Relaxed structures: F-43m GaAs(110) on Fm-3m SrTe(100)

6 cells of GaAs(110) on 6 of SrTe(100), with [1-1-1] along [011]; the film is strained by +2.4% and −3.5% in the plane and +0.2% along its normal. The learned potential PET-MAD placed the film on the substrate, for up to three pairs of terminations. DFT then relaxed up to 6 Å on each side of the interface, with the rest of the substrate held and the rest of the film rigid, and the same atoms of each slab alone.

The interface (72 As, 72 Ga, 36 Sr and 36 Te atoms), relaxed in r2SCAN+rVV10:
216
Lattice="9.446 0 0 0 14.169 0 0 0 56" pbc="T T F"
Te 0.004 0.004 6.839
Te 4.727 0.004 6.839
Te 0.004 4.727 6.839
Te 4.727 4.727 6.839
Te 0.004 9.45 6.839
Te 4.727 9.45 6.839
Sr 2.368 2.364 6.965
Sr 7.091 2.364 6.965
Sr 2.368 7.087 6.965
Sr 7.091 7.087 6.965
Sr 2.368 11.81 6.965
Sr 7.091 11.81 6.965
Sr 0.007 0.005 10.181
Sr 4.73 0.005 10.181
Te 2.365 2.365 10.224
Te 7.088 2.365 10.224
Sr 0.007 4.728 10.181
Sr 4.73 4.728 10.181
Te 2.365 7.089 10.224
Te 7.088 7.089 10.224
Sr 0.007 9.45 10.181
Sr 4.73 9.45 10.181
Te 2.365 11.812 10.224
Te 7.088 11.812 10.224
Te 0 0 13.531
Te 4.723 0 13.531
Sr 2.361 2.361 13.531
Sr 7.085 2.361 13.531
Te 0 4.723 13.531
Te 4.723 4.723 13.531
Sr 2.361 7.085 13.531
Sr 7.085 7.085 13.531
Te 0 9.446 13.531
Te 4.723 9.446 13.531
Sr 2.361 11.807 13.531
Sr 7.085 11.807 13.531
Sr 0 0 16.871
Sr 4.723 0 16.871
Te 2.361 2.361 16.871
Te 7.085 2.361 16.871
Sr 0 4.723 16.871
Sr 4.723 4.723 16.871
Te 2.361 7.085 16.871
Te 7.085 7.085 16.871
Sr 0 9.446 16.871
Sr 4.723 9.446 16.871
Te 2.361 11.807 16.871
Te 7.085 11.807 16.871
Te 4.683 0.017 20.16
Sr 7.098 2.331 20.162
Sr 2.328 2.373 20.243
Te 4.746 4.732 20.227
Sr 2.356 7.084 20.194
Sr 7.087 7.084 20.154
Te 4.759 9.406 20.238
Te 9.413 9.429 20.224
Sr 2.38 11.781 20.194
Sr 7.066 11.829 20.185
Te 0.029 14.148 20.198
Te 9.41 4.747 20.256
Sr 4.71 0.025 23.446
Te 7.081 2.296 23.399
Te 2.367 7.08 23.436
Te 7.046 11.857 23.441
Sr 4.695 4.647 23.487
Sr -0.001 9.496 23.511
Te 2.424 11.752 23.503
Sr 0.02 14.104 23.526
Te 2.303 2.364 23.639
Sr 0.029 4.696 23.641
Sr 4.701 9.422 23.611
Te 7.151 7.048 24.225
As 4.467 0.829 26.681
As 7.597 3.242 26.703
As 1.259 5.534 26.706
As 4.41 8.001 26.729
As 7.612 10.232 26.658
As 1.221 12.715 26.753
Ga 6.84 7.905 26.867
Ga 6.768 1.052 27.315
Ga 3.549 5.832 27.31
Ga 3.546 12.848 27.313
Ga 0.432 3.384 27.405
Ga 0.411 10.521 27.39
Ga 3.816 1.94 28.814
Ga 0.613 6.638 28.831
As 7.658 6.647 28.837
Ga 6.994 11.317 28.792
As 4.581 4.292 28.884
Ga 7.022 4.287 28.865
As 1.416 8.984 28.943
Ga 3.832 8.988 28.867
As 4.565 11.34 28.902
Ga 0.656 13.708 28.913
As 7.695 13.695 28.937
As 1.413 1.876 28.974
As 4.537 0.761 30.874
Ga 6.944 0.752 30.929
Ga 0.658 3.136 30.943
As 7.69 3.1 30.913
As 1.388 5.486 30.881
Ga 3.803 5.473 30.915
As 4.55 7.822 30.905
Ga 6.964 7.827 30.879
Ga 0.639 10.191 30.933
As 7.675 10.191 30.887
As 1.407 12.533 30.924
Ga 3.823 12.565 30.913
As 1.403 1.913 32.91
Ga 3.807 1.926 32.909
As 4.552 4.275 32.91
Ga 6.955 4.287 32.909
Ga 0.658 6.649 32.909
As 7.701 6.636 32.91
As 1.403 8.998 32.91
Ga 3.807 9.011 32.909
As 4.552 11.359 32.91
Ga 6.955 11.372 32.909
Ga 0.658 13.733 32.909
As 7.701 13.721 32.91
As 4.552 0.732 34.911
Ga 6.955 0.745 34.911
Ga 0.658 3.107 34.911
As 7.701 3.094 34.911
As 1.403 5.455 34.911
Ga 3.807 5.468 34.911
As 4.552 7.817 34.911
Ga 6.955 7.83 34.911
Ga 0.658 10.191 34.911
As 7.701 10.178 34.911
As 1.403 12.54 34.911
Ga 3.807 12.553 34.911
As 1.403 1.913 36.913
Ga 3.807 1.926 36.913
As 4.552 4.275 36.913
Ga 6.955 4.287 36.913
Ga 0.658 6.649 36.913
As 7.701 6.636 36.913
As 1.403 8.998 36.913
Ga 3.807 9.011 36.913
As 4.552 11.359 36.913
Ga 6.955 11.372 36.913
Ga 0.658 13.733 36.913
As 7.701 13.721 36.913
As 4.552 0.732 38.915
Ga 6.955 0.745 38.914
Ga 0.658 3.107 38.914
As 7.701 3.094 38.915
As 1.403 5.455 38.915
Ga 3.807 5.468 38.914
As 4.552 7.817 38.915
Ga 6.955 7.83 38.914
Ga 0.658 10.191 38.914
As 7.701 10.178 38.915
As 1.403 12.54 38.915
Ga 3.807 12.553 38.914
As 1.403 1.913 40.916
Ga 3.807 1.926 40.916
As 4.552 4.275 40.916
Ga 6.955 4.287 40.916
Ga 0.658 6.649 40.916
As 7.701 6.636 40.916
As 1.403 8.998 40.916
Ga 3.807 9.011 40.916
As 4.552 11.359 40.916
Ga 6.955 11.372 40.916
Ga 0.658 13.733 40.916
As 7.701 13.721 40.916
As 4.552 0.732 42.918
Ga 6.955 0.745 42.918
Ga 0.658 3.107 42.918
As 7.701 3.094 42.918
As 1.403 5.455 42.918
Ga 3.807 5.468 42.918
As 4.552 7.817 42.918
Ga 6.955 7.83 42.918
Ga 0.658 10.191 42.918
As 7.701 10.178 42.918
As 1.403 12.54 42.918
Ga 3.807 12.553 42.918
As 1.386 1.932 44.934
Ga 3.798 1.939 44.9
As 4.535 4.294 44.934
Ga 6.947 4.301 44.9
Ga 0.649 6.662 44.9
As 7.684 6.655 44.934
As 1.386 9.017 44.934
Ga 3.798 9.024 44.9
As 4.535 11.378 44.934
Ga 6.947 11.385 44.9
Ga 0.649 13.747 44.9
As 7.684 13.74 44.934
As 4.545 0.719 46.899
As 7.694 3.08 46.899
As 1.396 5.442 46.899
As 4.545 7.803 46.899
As 7.694 10.165 46.899
As 1.396 12.526 46.899
Ga 6.953 0.726 47.007
Ga 0.656 3.087 47.007
Ga 3.805 5.449 47.007
Ga 6.953 7.81 47.007
Ga 0.656 10.172 47.007
Ga 3.805 12.533 47.007
Ga 3.553 2.253 48.479
Ga 6.701 4.614 48.479
Ga 0.404 6.976 48.479
Ga 3.553 9.337 48.479
Ga 6.701 11.699 48.479
Ga 0.404 14.06 48.479
As 1.267 2.042 49.165
As 4.416 4.404 49.165
As 7.564 6.765 49.165
As 1.267 9.127 49.165
As 4.416 11.488 49.165
As 7.564 13.85 49.165

The strained slab of F-43m GaAs(110) alone (72 As and 72 Ga atoms), relaxed in r2SCAN+rVV10:
144
Lattice="9.446 0 0 0 14.169 0 0 0 35.84" pbc="T T F"
As 4.428 0.867 6.671
As 7.578 3.23 6.67
As 1.28 5.592 6.67
As 4.428 7.953 6.67
As 7.575 10.315 6.669
As 1.277 12.675 6.67
Ga 6.711 1.08 7.358
Ga 0.414 3.442 7.358
Ga 3.563 5.803 7.357
Ga 6.711 8.164 7.358
Ga 0.412 10.525 7.357
Ga 3.56 12.887 7.357
Ga 3.816 1.911 8.827
Ga 6.965 4.272 8.827
Ga 0.666 6.634 8.826
Ga 3.814 8.995 8.826
Ga 6.963 11.357 8.826
Ga 0.666 13.718 8.826
As 1.403 1.905 8.934
As 4.551 4.267 8.934
As 7.699 6.628 8.934
As 1.401 8.989 8.933
As 4.55 11.351 8.933
As 7.699 13.712 8.934
As 4.539 0.755 10.893
Ga 6.953 0.762 10.936
Ga 0.656 3.124 10.936
As 7.688 3.117 10.894
As 1.391 5.479 10.893
Ga 3.805 5.485 10.936
As 4.539 7.84 10.893
Ga 6.953 7.847 10.936
Ga 0.655 10.208 10.936
As 7.688 10.202 10.893
As 1.39 12.563 10.893
Ga 3.804 12.569 10.936
As 1.408 1.919 12.916
Ga 3.812 1.931 12.916
As 4.557 4.28 12.916
Ga 6.961 4.293 12.916
As 7.706 6.641 12.916
Ga 0.663 6.654 12.916
As 1.408 9.003 12.916
Ga 3.812 9.016 12.916
As 4.557 11.364 12.916
Ga 6.961 11.377 12.916
Ga 0.663 13.739 12.916
As 7.706 13.726 12.916
As 4.557 0.738 14.918
Ga 6.961 0.751 14.918
Ga 0.663 3.112 14.918
As 7.706 3.099 14.918
As 1.408 5.461 14.918
Ga 3.812 5.474 14.918
As 4.557 7.822 14.918
Ga 6.961 7.835 14.918
Ga 0.663 10.197 14.918
As 7.706 10.184 14.918
As 1.408 12.545 14.918
Ga 3.812 12.558 14.918
As 1.408 1.919 16.919
Ga 3.812 1.931 16.919
As 4.557 4.28 16.919
Ga 6.961 4.293 16.919
As 7.706 6.641 16.919
Ga 0.663 6.654 16.919
As 1.408 9.003 16.919
Ga 3.812 9.016 16.919
As 4.557 11.364 16.919
Ga 6.961 11.377 16.919
Ga 0.663 13.739 16.919
As 7.706 13.726 16.919
As 4.557 0.738 18.921
Ga 6.961 0.751 18.921
Ga 0.663 3.112 18.921
As 7.706 3.099 18.921
As 1.408 5.461 18.921
Ga 3.812 5.474 18.921
As 4.557 7.822 18.921
Ga 6.961 7.835 18.921
Ga 0.663 10.197 18.921
As 7.706 10.184 18.921
As 1.408 12.545 18.921
Ga 3.812 12.558 18.921
As 1.408 1.919 20.923
Ga 3.812 1.931 20.923
As 4.557 4.28 20.923
Ga 6.961 4.293 20.923
As 7.706 6.641 20.923
Ga 0.663 6.654 20.923
As 1.408 9.003 20.923
Ga 3.812 9.016 20.923
As 4.557 11.364 20.923
Ga 6.961 11.377 20.923
Ga 0.663 13.739 20.923
As 7.706 13.726 20.923
As 4.557 0.738 22.924
Ga 6.961 0.751 22.924
Ga 0.663 3.112 22.924
As 7.706 3.099 22.924
As 1.408 5.461 22.924
Ga 3.812 5.474 22.924
As 4.557 7.822 22.924
Ga 6.961 7.835 22.924
Ga 0.663 10.197 22.924
As 7.706 10.184 22.924
As 1.408 12.545 22.924
Ga 3.812 12.558 22.924
As 1.391 1.938 24.941
Ga 3.803 1.944 24.907
As 4.54 4.299 24.941
Ga 6.952 4.306 24.907
Ga 0.654 6.668 24.907
As 7.689 6.661 24.941
As 1.391 9.022 24.941
Ga 3.803 9.029 24.907
As 4.54 11.384 24.941
Ga 6.952 11.391 24.907
As 7.689 13.745 24.941
Ga 0.654 13.752 24.907
As 4.55 0.724 26.905
As 7.699 3.086 26.905
As 1.401 5.447 26.905
As 4.55 7.809 26.905
As 7.699 10.17 26.905
As 1.401 12.532 26.905
Ga 6.958 0.731 27.014
Ga 0.661 3.093 27.014
Ga 3.81 5.454 27.014
Ga 6.958 7.816 27.014
Ga 0.661 10.177 27.014
Ga 3.81 12.539 27.014
Ga 3.558 2.258 28.486
Ga 6.706 4.62 28.486
Ga 0.409 6.981 28.486
Ga 3.558 9.342 28.486
Ga 6.706 11.704 28.486
Ga 0.409 14.066 28.486
As 1.272 2.047 29.172
As 4.421 4.409 29.172
As 7.57 6.771 29.172
As 1.272 9.132 29.172
As 4.421 11.494 29.172
As 7.57 13.855 29.172
